Relaxed point defects in MgZn4S5 (Cmc21)

Each is one defect in a periodic cell, named by the atoms that it adds and removes. Nearby atoms may have rearranged, and its site needn't be the most stable one. Unless it was free, the lattice is the bulk crystal's, which may come from another functional.

One S vacancy (Mg8S39Zn32), relaxed in r2SCAN:
79
Lattice="-9.6364 -3.3314 6.2861 9.6364 3.3314 6.2861 -9.6364 9.9942 12.5721" pbc="T T T"
Zn 1.944 1.091 3.137
Zn -1.973 1.074 3.202
S -7.596 -2.246 5.49
S -5.779 1.098 5.485
S -2.004 1.074 5.538
S 2.038 1.086 5.476
Zn -5.71 -1.116 6.263
Zn -3.887 2.221 6.294
Mg 0.019 2.205 6.286
Zn 3.895 2.227 6.32
S -5.798 -1.065 8.63
S -3.784 2.144 8.627
S -7.619 2.273 8.632
S -5.75 5.545 8.646
S -2.005 5.564 8.631
S 2.006 5.564 8.635
S -9.655 -1.214 8.685
S -0.001 2.063 8.715
S 3.898 2.234 8.668
Zn -1.93 0.615 9.092
Mg -9.628 1.122 9.407
Zn 1.999 1.1 9.431
Zn -5.726 1.157 9.44
Zn -3.852 4.368 9.424
Mg -0.008 4.403 9.424
Zn -7.676 4.476 9.44
Zn 3.908 4.457 9.422
S -2.016 1.003 11.584
S -13.489 1.09 11.773
S -5.779 1.091 11.786
S -11.648 4.424 11.804
S -7.625 4.439 11.779
S -3.84 4.393 11.776
S -5.768 7.758 11.8
S -2.015 7.754 11.784
S 2.003 7.761 11.78
S -9.655 7.888 11.765
S -9.624 1.203 11.852
S 0 4.508 11.868
Mg -0.044 2.143 12.501
Zn -3.829 2.16 12.522
Zn -11.604 2.221 12.58
Zn -7.656 2.247 12.582
Zn -5.722 5.538 12.571
Mg -9.635 5.579 12.573
Zn -1.972 5.56 12.573
Zn 1.975 5.562 12.575
Zn -7.679 8.886 12.561
Zn -3.886 8.928 12.558
Mg -0.009 8.887 12.595
S -3.821 2.223 14.895
S -5.774 5.555 14.923
S -2.009 5.591 14.917
S -11.634 8.899 14.924
S -7.641 8.886 14.921
S -3.846 8.9 14.93
S -9.638 5.503 15.03
S -13.492 5.592 14.973
S -0.031 8.884 15.036
Zn -15.375 4.42 15.739
Zn -11.606 4.423 15.729
Zn -7.671 4.425 15.724
Zn -3.876 4.426 15.709
Zn -5.759 7.75 15.724
Zn -13.482 7.8 15.832
Mg -9.655 7.818 15.841
Zn -1.953 7.764 15.759
Zn -4.176 10.965 15.838
S -5.776 7.752 18.075
S -3.841 11.081 18.093
S -13.371 7.832 18.204
S -9.698 7.927 18.301
Zn -5.741 5.539 18.869
Zn -7.653 8.895 18.885
Zn -3.893 8.867 18.912
Zn -1.939 12.259 18.881
Zn -11.557 9.061 19.439
S -7.61 8.9 21.217
Mg -9.779 7.966 21.858
